Relaxed point defects in Cu2ZnSiTeS3 (Cm)

Each is one defect in a periodic cell, named by the atoms that it adds and removes. Nearby atoms may have rearranged, and its site needn't be the most stable one. Unless it was free, the lattice is the bulk crystal's, which may come from another functional.

One interstitial Si atom (Cu12S18Si7Te6Zn6, charge +1, atomic moments summing to 0.7 μB), loosely relaxed in r2SCAN:
49
Lattice="7.6408 -3.7823 -5.42 3.9445 -7.5645 5.4366 -3.9445 -7.5645 -5.4366" pbc="T T T"
S 3.75 -7.515 -7.125
Te 3.535 -11.266 -6.767
Cu 7.596 -17.272 -5.364
Cu 3.757 -13.429 -5.403
Cu 7.623 -13.062 -5.363
Cu -0.208 -9.734 -5.41
Cu 3.524 -9.034 -5.409
Cu 7.636 -5.461 -5.384
Cu 7.636 -9.712 -5.316
Cu 3.762 -6.228 -5.16
S 5.609 -10.022 -4.276
S 5.621 -5.051 -4.321
S 5.63 -16.973 -4.192
S 1.791 -13.451 -4.233
S 5.664 -13.206 -4.192
S -2.068 -5.572 -4.162
S -2.082 -9.639 -4.098
S 1.66 -9.379 -4.141
S 1.741 -5.869 -4.111
Si 4.857 -7.973 -3.781
Zn 6.817 -6.841 -3.344
Zn 5.711 -15.094 -2.895
Si 9.43 -15.147 -2.91
Zn 2.009 -11.461 -2.946
Zn 1.886 -3.801 -2.872
Si 5.525 -3.527 -2.87
Si 5.589 -11.565 -2.808
Si 1.592 -7.626 -2.839
Zn -1.979 -7.546 -2.835
S 3.827 -3.799 -1.564
S 3.877 -11.435 -1.546
Te 3.701 -7.693 -1.49
S -0.058 -7.598 -1.501
S 7.938 -7.568 -1.481
Te -0.006 -11.391 -1.365
Te 3.651 -15.162 -1.339
Te 7.536 -11.483 -1.284
Te -0.215 -3.825 -1.328
Cu 3.849 -9.753 0.021
Cu 7.638 -9.29 0
Cu 3.835 -5.524 -0.039
Cu 3.808 -13.051 0.073
S 1.92 -9.613 1.24
S 5.725 -9.362 1.263
S 1.93 -5.603 1.282
Si 5.658 -7.604 2.538
Zn 1.993 -7.635 2.595
Si 1.972 -3.862 2.606
S 3.968 -7.577 3.87

S in place of one Cu atom (Cu11S19Si6Te6Zn6, charge +1), loosely relaxed in r2SCAN:
48
Lattice="7.6408 -3.7823 -5.42 3.9445 -7.5645 5.4366 -3.9445 -7.5645 -5.4366" pbc="T T T"
S 3.837 -7.549 -6.987
Te 3.593 -11.324 -6.832
Cu 3.751 -13.492 -5.464
Cu -0.096 -9.681 -5.448
Cu 3.731 -9.216 -5.423
Cu 3.788 -5.884 -5.445
S 8.065 -17.231 -4.311
S 5.398 -17.155 -4.168
S 1.826 -13.389 -4.244
S 5.668 -13.126 -4.223
S -2.01 -9.614 -4.178
S 5.685 -9.592 -4.247
S 1.795 -9.341 -4.171
S 1.883 -5.82 -4.166
S 5.69 -5.479 -4.216
S -1.517 -5.454 -3.894
Si 5.59 -11.348 -2.974
Zn 5.798 -7.539 -2.996
Zn 5.797 -15.169 -2.899
Zn 1.865 -11.406 -2.899
Si 1.757 -7.594 -2.895
Zn 1.962 -3.772 -2.91
Si 5.513 -3.753 -2.923
Zn -1.877 -7.729 -2.814
S 3.886 -11.337 -1.664
S 7.724 -7.525 -1.647
Te 7.566 -11.349 -1.451
S 0.074 -7.622 -1.519
S 3.866 -3.806 -1.542
Te 3.65 -15.111 -1.379
Te 3.752 -7.596 -1.396
Te -0.195 -11.583 -1.298
Te -0.056 -3.638 -1.264
Cu 4.005 -12.947 -0.088
Cu -0.048 -9.365 -0.075
Cu 7.579 -9.182 -0.138
Cu -0.015 -5.879 -0.065
Cu 3.819 -9.747 -0.018
Cu 3.837 -5.472 -0.002
Cu 0.028 -1.412 0.003
S 1.877 -9.631 1.193
S 5.738 -9.356 1.198
S 1.886 -5.541 1.189
Zn 2.014 -7.586 2.402
Si 5.629 -7.594 2.462
Si 1.846 -3.826 2.511
Si 1.927 -11.207 2.655
S 3.919 -7.527 3.681

Te in place of one Cu atom (Cu11S18Si6Te7Zn6, charge +1), loosely relaxed in r2SCAN:
48
Lattice="7.6408 -3.7823 -5.42 3.9445 -7.5645 5.4366 -3.9445 -7.5645 -5.4366" pbc="T T T"
S 3.835 -7.541 -6.977
Te 3.59 -11.25 -6.919
Cu 3.793 -13.443 -5.505
Cu -0.105 -9.657 -5.423
Cu 3.707 -9.207 -5.407
Cu 3.799 -5.89 -5.426
Cu 7.66 -4.891 -5.332
Te 7.835 -17.31 -4.345
S 1.862 -13.371 -4.313
S 5.676 -9.593 -4.272
S 5.675 -13.112 -4.25
S 1.786 -9.35 -4.158
S 5.678 -5.481 -4.205
S 5.216 -17.164 -4.077
S -1.997 -9.662 -4.13
S 1.918 -5.827 -4.149
S -1.358 -5.474 -3.814
Si 5.607 -11.338 -2.99
Zn 5.81 -7.564 -3.007
Zn 1.955 -11.437 -2.939
Si 1.796 -7.596 -2.88
Zn 1.892 -3.789 -2.873
Si 5.39 -3.82 -2.874
Zn 5.766 -15.058 -2.821
Zn -1.735 -7.84 -2.736
S 3.916 -11.345 -1.67
S 7.733 -7.525 -1.646
Te 7.586 -11.38 -1.498
S 0.145 -7.599 -1.453
S 3.799 -3.826 -1.478
Te 3.604 -15.103 -1.374
Te 3.788 -7.622 -1.404
Te -0.141 -11.541 -1.343
Te -0.068 -3.505 -1.196
Cu 7.529 -9.225 -0.207
Cu 4.063 -12.953 -0.1
Cu -0.027 -9.374 -0.052
Cu -0.022 -5.782 -0.085
Cu 3.828 -9.757 -0.013
Cu 3.828 -5.524 0.014
S 1.889 -9.707 1.177
S 5.741 -9.388 1.172
S 1.87 -5.57 1.173
Zn 1.977 -7.65 2.316
Si 5.655 -7.596 2.378
Si 1.826 -3.897 2.509
Si 1.957 -11.244 2.686
S 3.913 -7.501 3.516

Cu in place of one S atom (Cu13S17Si6Te6Zn6, charge -1), loosely relaxed in r2SCAN:
48
Lattice="7.6408 -3.7823 -5.42 3.9445 -7.5645 5.4366 -3.9445 -7.5645 -5.4366" pbc="T T T"
S 3.888 -7.59 -7.005
Te 3.819 -11.385 -6.94
Cu -0.093 -9.825 -5.495
Cu 3.847 -9.311 -5.504
Cu 3.893 -5.893 -5.484
Cu 3.704 -13.401 -5.37
Cu 7.61 -12.597 -4.939
Cu 7.646 -10.07 -4.929
S 1.865 -9.397 -4.392
S 1.879 -5.796 -4.405
S 5.728 -17.143 -4.205
S 1.75 -13.346 -4.167
S -2.011 -9.6 -4.241
S -2.012 -5.556 -4.237
S 5.76 -5.573 -4.212
S 5.566 -13.118 -4.03
S 5.603 -9.546 -4.044
Si 1.489 -7.586 -3.221
Zn -1.522 -7.582 -3.013
Zn 1.966 -3.871 -2.963
Zn 1.877 -11.275 -2.91
Si 5.716 -3.8 -2.948
Zn 5.845 -15.171 -2.837
Si 5.525 -11.327 -2.82
Zn 5.696 -7.524 -2.777
Si 9.478 -7.46 -2.806
S 3.967 -3.842 -1.688
S 3.809 -11.307 -1.539
S 7.731 -7.523 -1.517
Te 3.664 -15.194 -1.403
Cu 0.244 -7.544 -1.428
Te 3.427 -7.536 -1.444
Te 7.555 -11.297 -1.348
Te -0.142 -11.008 -1.266
Te -0.056 -4.122 -1.318
Cu 0.01 -13.315 -0.095
Cu 3.846 -13.028 -0.065
Cu 0.027 -1.824 -0.109
Cu 3.818 -9.603 0.001
Cu 3.813 -5.435 -0.01
Cu 7.703 -9.186 0.085
S 1.96 -9.67 1.349
S 5.714 -9.312 1.256
S 1.954 -5.429 1.365
Si 5.622 -7.556 2.533
Zn 1.954 -7.549 2.463
Si 1.923 -11.44 2.563
S 3.931 -7.561 3.88

Cu in place of one S atom (Cu13S17Si6Te6Zn6, charge -3), loosely relaxed in r2SCAN:
48
Lattice="7.6408 -3.7823 -5.42 3.9445 -7.5645 5.4366 -3.9445 -7.5645 -5.4366" pbc="T T T"
Te 3.693 -11.336 -6.905
S 3.743 -7.424 -6.914
Cu 3.807 -13.516 -5.506
Cu 3.77 -9.188 -5.485
Cu 7.511 -17.512 -5.44
Cu 3.739 -5.749 -5.396
Cu 0.053 -9.808 -5.262
Cu 7.724 -5.365 -5.299
S 5.753 -13.184 -4.365
S 5.792 -9.548 -4.417
S 5.621 -17.184 -4.2
S 5.675 -5.496 -4.19
S 1.959 -13.363 -4.119
S -1.924 -9.634 -4.127
S 1.969 -9.396 -4.055
S 1.961 -5.86 -3.958
Zn -2.591 -7.239 -3.813
Si 5.248 -11.336 -3.223
Zn 5.879 -15.082 -2.953
Zn 5.857 -7.636 -3.038
Si 9.346 -15.002 -2.943
Si 5.581 -3.781 -2.853
Zn 2.831 -11.407 -2.763
Zn 9.386 -11.149 -2.786
Si 1.814 -7.656 -2.757
Zn 1.926 -3.764 -2.777
S 0.066 -7.59 -1.618
S 7.773 -7.592 -1.646
S 3.916 -3.861 -1.497
Te 3.794 -15.299 -1.385
Te 0.026 -11.503 -1.424
Te 7.152 -11.269 -1.423
Te -0.198 -3.68 -1.368
Te 3.89 -7.702 -1.343
S 3.287 -11.553 -0.502
Cu 0.072 -9.306 -0.119
Cu 0.147 -5.876 -0.14
Cu 7.665 -9.187 0.002
Cu 4.21 -13.421 0.097
Cu 3.961 -5.558 0.096
Cu 3.777 -9.577 0.387
Cu 1.861 -12.661 0.801
S 1.955 -5.509 1.236
S 5.805 -9.298 1.341
S 1.757 -9.268 1.415
Si 5.69 -7.541 2.574
Si 1.929 -3.792 2.582
S 3.896 -7.643 3.714

Cu in place of one S atom (Cu13S17Si6Te6Zn6, charge -2, atomic moments summing to 0.6 μB), loosely relaxed in r2SCAN:
48
Lattice="7.6408 -3.7823 -5.42 3.9445 -7.5645 5.4366 -3.9445 -7.5645 -5.4366" pbc="T T T"
S 3.867 -7.606 -7.007
Te 3.735 -11.372 -6.929
Cu 3.823 -9.299 -5.456
Cu 3.849 -5.911 -5.464
Cu 3.743 -13.395 -5.367
Cu -0.082 -9.771 -5.447
Cu 7.754 -12.581 -4.86
Cu 7.754 -10.085 -4.867
S -2.077 -9.549 -4.299
S 1.861 -9.358 -4.31
S 1.869 -5.836 -4.32
S 5.72 -17.146 -4.203
S 1.792 -13.343 -4.156
S 5.738 -5.555 -4.215
S 5.635 -9.559 -4.051
S 5.62 -13.115 -4.047
Zn -1.66 -7.58 -3.019
Si 1.531 -7.587 -2.991
Zn 1.919 -3.885 -2.955
Zn 5.831 -15.172 -2.851
Zn 1.905 -11.273 -2.915
Si 5.651 -3.798 -2.92
Si 5.545 -11.332 -2.818
Si -2.053 -11.15 -2.848
Zn 5.814 -7.517 -2.775
S 3.897 -3.799 -1.669
S 3.838 -11.344 -1.536
S 7.812 -7.505 -1.519
Te 3.666 -15.174 -1.398
Te 7.573 -11.31 -1.351
Cu 0.02 -7.557 -1.417
Te 3.651 -7.541 -1.424
Te -0.104 -10.963 -1.271
Te -0.085 -4.17 -1.306
Cu -0.055 -13.346 -0.189
Cu -0.043 -1.792 -0.199
Cu 3.85 -13.042 -0.003
Cu 3.881 -9.638 -0.007
Cu 3.871 -5.414 -0.02
Cu 7.723 -9.187 0.063
S 1.857 -13.167 1.145
S 2.039 -9.802 1.343
S 5.755 -9.32 1.271
S 2.037 -5.313 1.356
Zn 1.719 -7.551 2.154
Si 5.61 -7.558 2.54
Si 1.9 -11.537 2.554
S 3.849 -7.564 3.765

Cu in place of one Te atom (Cu13S18Si6Te5Zn6, charge -3), loosely relaxed in r2SCAN:
48
Lattice="7.6408 -3.7823 -5.42 3.9445 -7.5645 5.4366 -3.9445 -7.5645 -5.4366" pbc="T T T"
Zn 5.284 -10.832 -7.434
S 3.75 -7.637 -6.965
Cu 3.206 -11.527 -6.604
Cu 4.071 -9.475 -5.633
Cu 4.07 -13.565 -5.389
Cu -0.159 -9.649 -5.404
Cu 3.67 -5.952 -5.428
Cu 7.562 -17.302 -5.339
Cu 7.555 -5.639 -5.168
S 2.129 -12.569 -4.912
S 1.888 -9.199 -4.299
S 5.607 -17.162 -4.161
S 1.731 -5.783 -4.193
S 5.834 -13.141 -4.112
S -2.049 -9.645 -4.091
S 5.771 -9.607 -4.092
S 5.523 -5.594 -4.142
S -2.121 -5.534 -4.081
Zn 2.065 -11.226 -3.103
Zn 1.856 -3.742 -2.96
Si 9.412 -15.131 -2.853
Si 5.638 -11.374 -2.851
Si 1.735 -7.533 -2.93
Zn 5.848 -7.519 -2.854
Zn 5.689 -15.229 -2.833
Si 5.616 -3.809 -2.764
S 3.714 -3.704 -1.652
S 3.897 -11.37 -1.596
S 0.052 -7.621 -1.593
S 7.834 -7.539 -1.557
Te 0.002 -11.455 -1.458
Te 3.543 -15.112 -1.431
Te 3.712 -7.559 -1.367
Te 7.585 -11.345 -1.315
Te -0.193 -3.859 -1.344
Cu 3.872 -5.344 -0.051
Cu 3.714 -13.062 0.04
Cu 3.826 -9.729 0.001
Cu 0.06 -9.304 -0.045
Cu 0.066 -6.006 0.047
Cu 7.629 -9.161 0.069
S 1.91 -9.588 1.306
S 5.679 -9.367 1.25
S 1.99 -5.627 1.284
Si 5.362 -7.408 2.444
Si 1.907 -3.82 2.507
Zn 2.116 -7.6 2.673
S 3.89 -7.764 4.131

Cu in place of one Si atom (Cu13S18Si5Te6Zn6, charge -3), loosely relaxed in r2SCAN:
48
Lattice="7.6408 -3.7823 -5.42 3.9445 -7.5645 5.4366 -3.9445 -7.5645 -5.4366" pbc="T T T"
S 3.837 -7.572 -6.97
Te 3.631 -11.381 -6.861
Cu 7.639 -17.262 -5.385
Cu 3.767 -13.463 -5.39
Cu 7.577 -13.038 -5.356
Cu -0.076 -9.797 -5.41
Cu 3.735 -9.277 -5.411
Cu 3.75 -5.869 -5.412
Cu 7.635 -5.44 -5.396
Cu 7.592 -9.666 -5.346
S 1.805 -9.417 -4.265
S 1.811 -5.714 -4.278
S 5.687 -17.153 -4.159
S 1.841 -13.374 -4.151
S -2.021 -9.596 -4.173
S -2.032 -5.546 -4.156
S 5.687 -5.538 -4.194
S 5.655 -13.127 -4.109
S 5.649 -9.574 -4.145
Zn 2.003 -11.256 -3.004
Zn 1.962 -3.869 -3.024
Si 9.479 -15.136 -2.867
Si 5.581 -11.322 -2.886
Cu 1.614 -7.563 -2.945
Si 5.581 -3.81 -2.897
Zn 5.809 -15.143 -2.81
Zn -1.779 -7.588 -2.78
Zn 5.754 -7.56 -2.756
S 3.896 -11.321 -1.576
S 7.802 -7.557 -1.557
S 3.872 -3.806 -1.623
Te -0.094 -11.363 -1.385
Te 7.622 -11.33 -1.435
S -0.03 -7.567 -1.403
Te 3.669 -7.551 -1.393
Te -0.114 -3.779 -1.392
Te 3.692 -15.15 -1.31
Cu 3.852 -12.942 0.031
Cu 3.872 -9.612 0.015
Cu 7.716 -9.233 0.023
Cu 3.882 -5.485 0.004
S 1.904 -9.62 1.243
S 1.923 -5.491 1.231
S 5.793 -9.306 1.27
Zn 2.071 -7.548 2.445
Si 5.722 -7.562 2.538
Si 1.867 -3.771 2.549
S 3.992 -7.566 3.837

Cu in place of one Si atom (Cu13S18Si5Te6Zn6, charge -2, atomic moments summing to 0.8 μB), loosely relaxed in r2SCAN:
48
Lattice="7.6408 -3.7823 -5.42 3.9445 -7.5645 5.4366 -3.9445 -7.5645 -5.4366" pbc="T T T"
S 3.841 -7.573 -6.977
Te 3.632 -11.384 -6.85
Cu 7.637 -17.26 -5.386
Cu 3.761 -13.469 -5.382
Cu 7.571 -13.011 -5.353
Cu -0.059 -9.787 -5.429
Cu 7.584 -9.691 -5.35
Cu 3.741 -9.281 -5.427
Cu 3.757 -5.872 -5.424
Cu 7.636 -5.452 -5.402
S 1.819 -9.401 -4.273
S 1.819 -5.737 -4.289
S 5.686 -17.154 -4.156
S -2.015 -9.597 -4.18
S -2.025 -5.542 -4.167
S 5.691 -5.539 -4.188
S 1.833 -13.368 -4.145
S 5.65 -13.12 -4.105
S 5.649 -9.574 -4.139
Zn 1.978 -11.248 -2.985
Zn 1.951 -3.882 -3.017
Si 9.48 -15.137 -2.873
Si 5.586 -11.323 -2.875
Cu 1.629 -7.567 -2.938
Si 5.589 -3.807 -2.897
Zn 5.815 -15.144 -2.82
Zn -1.802 -7.579 -2.808
Zn 5.775 -7.555 -2.768
S 3.885 -11.31 -1.57
S 7.803 -7.554 -1.554
S 3.869 -3.814 -1.613
Te -0.107 -11.347 -1.369
Te 7.615 -11.327 -1.414
S -0.031 -7.57 -1.432
Te 3.684 -7.558 -1.391
Te -0.114 -3.801 -1.384
Te 3.693 -15.146 -1.321
Cu 3.865 -12.944 0.009
Cu 3.877 -9.622 0.022
Cu 7.713 -9.223 0.029
Cu 3.882 -5.474 0.002
S 1.906 -9.609 1.248
S 1.924 -5.498 1.232
S 5.79 -9.315 1.278
Si 5.708 -7.565 2.544
Zn 2.062 -7.545 2.469
Si 1.861 -3.769 2.546
S 3.984 -7.568 3.852

Zn in place of one S atom (Cu12S17Si6Te6Zn7, charge +2), loosely relaxed in r2SCAN:
48
Lattice="7.6408 -3.7823 -5.42 3.9445 -7.5645 5.4366 -3.9445 -7.5645 -5.4366" pbc="T T T"
S 3.804 -7.436 -6.964
Te 3.698 -11.278 -6.825
Cu 7.284 -17.342 -5.633
Cu 7.615 -9.672 -5.454
Cu 3.774 -9.129 -5.453
Cu 3.783 -13.434 -5.422
Cu 7.619 -12.955 -5.386
Cu -0.066 -9.728 -5.381
Cu 7.634 -5.42 -5.378
Cu 3.746 -5.824 -5.343
S 1.83 -13.324 -4.213
S 5.682 -13.049 -4.166
S -2.028 -9.687 -4.219
S 5.692 -9.549 -4.189
S 1.845 -9.278 -4.201
S 5.694 -5.487 -4.177
S 5.69 -17.087 -4.111
S 1.808 -5.753 -4.123
Si 9.432 -15 -2.891
Zn 1.975 -11.315 -2.941
Si 5.621 -11.282 -2.901
Zn -1.884 -7.788 -2.931
Si 1.742 -7.555 -2.889
Si 9.468 -7.621 -2.865
Zn 5.829 -7.542 -2.91
Si 5.625 -3.76 -2.873
Zn 1.962 -3.692 -2.864
Zn 5.81 -15.019 -2.832
S 3.901 -11.286 -1.576
S 0.017 -7.557 -1.6
S 7.765 -7.535 -1.557
S 3.923 -3.751 -1.568
Te -0.1 -11.335 -1.36
Te 7.595 -11.307 -1.363
Te 3.731 -7.523 -1.385
Te -0.167 -3.75 -1.394
Te 3.655 -15.151 -1.327
Cu 4.115 -13.016 -0.171
Cu 3.856 -9.635 0.012
Cu 7.749 -9.174 0.026
Cu 3.838 -5.402 0.011
Zn 1.823 -13.239 1.085
S 1.914 -9.511 1.199
S 5.796 -9.273 1.236
S 1.903 -5.541 1.224
Zn 2.006 -7.532 2.476
Si 5.683 -7.514 2.49
S 3.964 -7.637 3.79

Zn in place of one S atom (Cu12S17Si6Te6Zn7, charge -2), loosely relaxed in r2SCAN:
48
Lattice="7.6408 -3.7823 -5.42 3.9445 -7.5645 5.4366 -3.9445 -7.5645 -5.4366" pbc="T T T"
S 3.842 -7.635 -7.047
Te 3.594 -11.417 -6.921
Cu 3.815 -9.316 -5.493
Cu 3.837 -5.948 -5.504
Cu 3.757 -13.454 -5.382
Cu -0.07 -9.778 -5.424
Cu 7.79 -12.587 -4.878
Cu 7.782 -10.108 -4.897
S -2.109 -9.593 -4.337
S 1.888 -9.381 -4.289
S 1.895 -5.863 -4.309
S 5.716 -5.573 -4.258
S 5.69 -17.176 -4.231
S 1.816 -13.373 -4.15
S 5.639 -13.135 -4.088
S 5.644 -9.596 -4.106
Zn -1.863 -7.627 -2.985
Zn 1.886 -3.911 -2.964
Zn 5.808 -15.196 -2.89
Si 5.556 -11.357 -2.854
Zn 1.941 -11.3 -2.911
Si 1.706 -7.607 -2.923
Zn 5.901 -7.539 -2.86
Si 5.572 -3.825 -2.944
S 3.837 -3.809 -1.671
S 7.845 -7.539 -1.558
S 3.868 -11.389 -1.54
Zn -0.126 -7.579 -1.472
Te 3.682 -15.196 -1.394
Te 7.575 -11.338 -1.384
Te 3.809 -7.568 -1.427
Te -0.093 -10.992 -1.311
Te -0.128 -4.193 -1.337
Cu -0.08 -13.358 -0.207
Cu -0.064 -1.822 -0.235
Cu 3.853 -13.077 0.027
Cu 3.894 -9.678 -0.025
Cu 7.703 -9.214 0.031
Cu 3.887 -5.435 -0.034
S 1.819 -13.192 1.112
S 2.052 -9.807 1.322
S 5.763 -9.346 1.27
S 2.061 -5.371 1.331
Zn 1.803 -7.579 2.208
Si 1.868 -11.566 2.511
Si 5.628 -7.587 2.539
Si 1.916 -3.62 2.545
S 3.856 -7.586 3.763

Zn in place of one S atom (Cu12S17Si6Te6Zn7, charge -4), loosely relaxed in r2SCAN:
48
Lattice="7.6408 -3.7823 -5.42 3.9445 -7.5645 5.4366 -3.9445 -7.5645 -5.4366" pbc="T T T"
Te 3.765 -11.256 -7.039
S 3.715 -7.386 -6.924
Cu 3.807 -13.416 -5.597
Cu 3.704 -9.193 -5.498
Cu 7.567 -5.206 -5.466
Cu 7.476 -17.632 -5.406
Cu 0.003 -9.747 -5.351
Cu 3.703 -5.688 -5.421
Cu -0.07 -6.171 -4.809
S 5.714 -13.095 -4.378
S -2.089 -9.569 -4.396
S 5.74 -9.496 -4.431
S 5.582 -17.142 -4.226
S 1.964 -13.316 -4.172
S 5.639 -5.462 -4.225
S 1.892 -9.396 -4.068
S 1.957 -5.868 -3.959
Zn -2.041 -7.292 -3.756
Si 5.165 -11.265 -3.199
Zn 5.861 -15.006 -3.005
Si -1.89 -11.187 -2.978
Zn 5.891 -7.589 -3.027
Si 9.335 -14.909 -2.91
Zn 9.374 -11.026 -2.853
Si 5.596 -3.737 -2.904
Si 1.81 -7.659 -2.773
Zn 1.931 -3.727 -2.822
Zn 2.682 -11.409 -2.566
S 7.839 -7.505 -1.729
Te 7.16 -11.228 -1.467
S 0.104 -7.62 -1.549
S 3.937 -3.852 -1.533
Te 3.811 -15.2 -1.438
Te -0.206 -3.644 -1.396
Te 3.886 -7.756 -1.349
Te 0.094 -11.594 -1.232
S 3.536 -11.698 -0.4
Cu 0.085 -9.337 -0.065
Cu 7.675 -9.119 -0.105
Cu 0.108 -5.851 -0.135
Cu 3.96 -5.58 0.044
Cu 3.773 -9.644 0.395
Zn 1.736 -12.653 0.803
S 1.955 -5.435 1.161
S 5.836 -9.259 1.301
S 1.784 -9.227 1.436
Si 5.723 -7.497 2.511
S 3.9 -7.565 3.587

Zn in place of one S atom (Cu12S17Si6Te6Zn7, charge -1, atomic moments summing to 0.6 μB), relaxed in r2SCAN:
48
Lattice="7.6408 -3.7823 -5.42 3.9445 -7.5645 5.4366 -3.9445 -7.5645 -5.4366" pbc="T T T"
S 3.862 -7.625 -7.033
Te 3.667 -11.412 -6.902
Cu -0.067 -9.792 -5.46
Cu 3.846 -9.308 -5.491
Cu 3.863 -5.933 -5.501
Cu 3.747 -13.463 -5.365
Cu 7.74 -12.613 -4.888
Cu 7.742 -10.099 -4.908
S -2.062 -9.617 -4.312
S 1.888 -9.396 -4.334
S 1.893 -5.843 -4.347
S 5.714 -17.175 -4.23
S 1.791 -13.375 -4.16
S 5.739 -5.584 -4.242
S 5.62 -13.14 -4.065
S 5.637 -9.59 -4.078
Zn -1.873 -7.612 -3.063
Si 1.661 -7.611 -3.061
Zn 1.928 -3.893 -2.966
Si 5.632 -3.823 -2.96
Zn 5.824 -15.204 -2.873
Zn 1.919 -11.307 -2.914
Si 5.539 -11.36 -2.837
Zn 5.815 -7.543 -2.83
S 3.904 -3.826 -1.683
S 3.843 -11.37 -1.541
Zn -0.047 -7.59 -1.459
S 7.791 -7.545 -1.545
Te 3.677 -15.203 -1.404
Te 7.567 -11.334 -1.38
Te 3.658 -7.567 -1.431
Te -0.121 -11.005 -1.307
Te -0.101 -4.175 -1.338
Cu -0.049 -13.362 -0.185
Cu -0.027 -1.824 -0.191
Cu 3.861 -13.074 -0.017
Cu 3.883 -9.666 -0.02
Cu 7.711 -9.217 0.044
Cu 3.877 -5.439 -0.038
S 1.867 -13.163 1.129
S 2.028 -9.768 1.317
S 5.754 -9.345 1.256
S 2.028 -5.402 1.322
Zn 1.835 -7.577 2.276
Si 1.885 -11.522 2.532
Si 5.626 -7.588 2.533
Si 1.868 -3.664 2.57
S 3.879 -7.591 3.793

Zn in place of one S atom (Cu12S17Si6Te6Zn7, charge -3, atomic moments summing to 0.5 μB), loosely relaxed in r2SCAN:
48
Lattice="7.6408 -3.7823 -5.42 3.9445 -7.5645 5.4366 -3.9445 -7.5645 -5.4366" pbc="T T T"
Te 3.764 -11.253 -7.023
S 3.714 -7.364 -6.903
Cu 3.81 -13.399 -5.573
Cu 7.427 -17.509 -5.487
Cu 3.755 -9.174 -5.5
Cu 3.707 -5.687 -5.378
Cu 0.065 -9.792 -5.343
Cu -0.094 -6.128 -4.933
S 5.733 -13.108 -4.377
S 5.773 -9.503 -4.419
S -1.97 -9.621 -4.274
S 5.588 -17.131 -4.222
S 1.967 -13.323 -4.152
S 5.669 -5.455 -4.227
S 1.948 -9.399 -4.073
S 1.908 -5.864 -3.993
Zn -2.042 -7.289 -3.717
Si 5.227 -11.276 -3.207
Zn 5.876 -15.012 -2.994
Zn 5.851 -7.58 -3.046
Si 9.308 -14.864 -2.896
Si 5.608 -3.738 -2.901
Zn 9.399 -11.073 -2.8
Si 1.817 -7.649 -2.786
Zn 1.933 -3.743 -2.83
Zn 2.796 -11.407 -2.692
S 7.784 -7.519 -1.686
S 0.089 -7.595 -1.593
S 3.94 -3.866 -1.543
Te 3.813 -15.25 -1.437
Te 0.001 -11.483 -1.423
Te 7.165 -11.232 -1.446
Te 3.877 -7.728 -1.354
Te -0.206 -3.658 -1.404
S 3.367 -11.671 -0.456
Cu 0.067 -9.297 -0.098
Cu 7.658 -9.137 -0.054
Cu 0.12 -5.855 -0.147
Cu 0.034 -1.498 0.036
Cu 3.968 -5.566 0.058
Cu 3.767 -9.645 0.358
Zn 1.695 -12.645 0.851
S 1.956 -5.467 1.195
S 5.801 -9.267 1.302
S 1.772 -9.211 1.405
Si 5.724 -7.51 2.533
Si 1.933 -3.724 2.517
S 3.921 -7.597 3.67

Zn in place of one Te atom (Cu12S18Si6Te5Zn7, charge -2), loosely relaxed in r2SCAN:
48
Lattice="7.6408 -3.7823 -5.42 3.9445 -7.5645 5.4366 -3.9445 -7.5645 -5.4366" pbc="T T T"
Zn 5.398 -11.284 -7.896
S 3.778 -7.701 -6.97
Zn 3.435 -11.373 -6.552
Cu 7.552 -17.204 -5.38
Cu -0.145 -9.719 -5.415
Cu 3.722 -6.001 -5.425
Cu 3.872 -13.394 -5.296
Cu 3.877 -9.295 -5.326
Cu 7.564 -5.498 -5.304
S 1.833 -13.421 -4.26
S 1.843 -9.276 -4.263
S 5.612 -17.143 -4.174
S -2.058 -9.597 -4.159
S 1.766 -5.794 -4.208
S 5.599 -5.55 -4.156
S 5.786 -13.118 -4.136
S 5.769 -9.57 -4.12
Zn 2.075 -11.35 -3.164
Zn 5.776 -15.191 -2.904
Si 9.425 -15.147 -2.894
Si 5.646 -11.349 -2.884
Si 1.703 -7.538 -2.906
Zn 5.858 -7.493 -2.873
Zn 1.899 -3.787 -2.928
Si 5.679 -3.785 -2.751
S 3.903 -11.353 -1.63
S 0.048 -7.543 -1.569
S 3.777 -3.77 -1.613
Te -0.035 -11.362 -1.477
S 7.8 -7.419 -1.522
Te 3.664 -15.136 -1.385
Te 3.713 -7.568 -1.406
Te -0.193 -3.787 -1.378
Te 7.584 -11.349 -1.313
Cu 3.761 -12.998 0.006
Cu 3.802 -9.7 -0.011
Cu 0.031 -9.25 -0.045
Cu 7.664 -9.128 0.012
Cu 0.041 -5.912 0.03
Cu 3.835 -5.41 -0.021
S 5.711 -9.34 1.237
S 1.856 -13.058 1.252
S 1.893 -9.568 1.287
S 1.923 -5.549 1.288
Si 5.602 -7.591 2.547
Si 1.858 -3.745 2.524
Zn 2.05 -7.56 2.572
S 3.941 -7.605 3.946
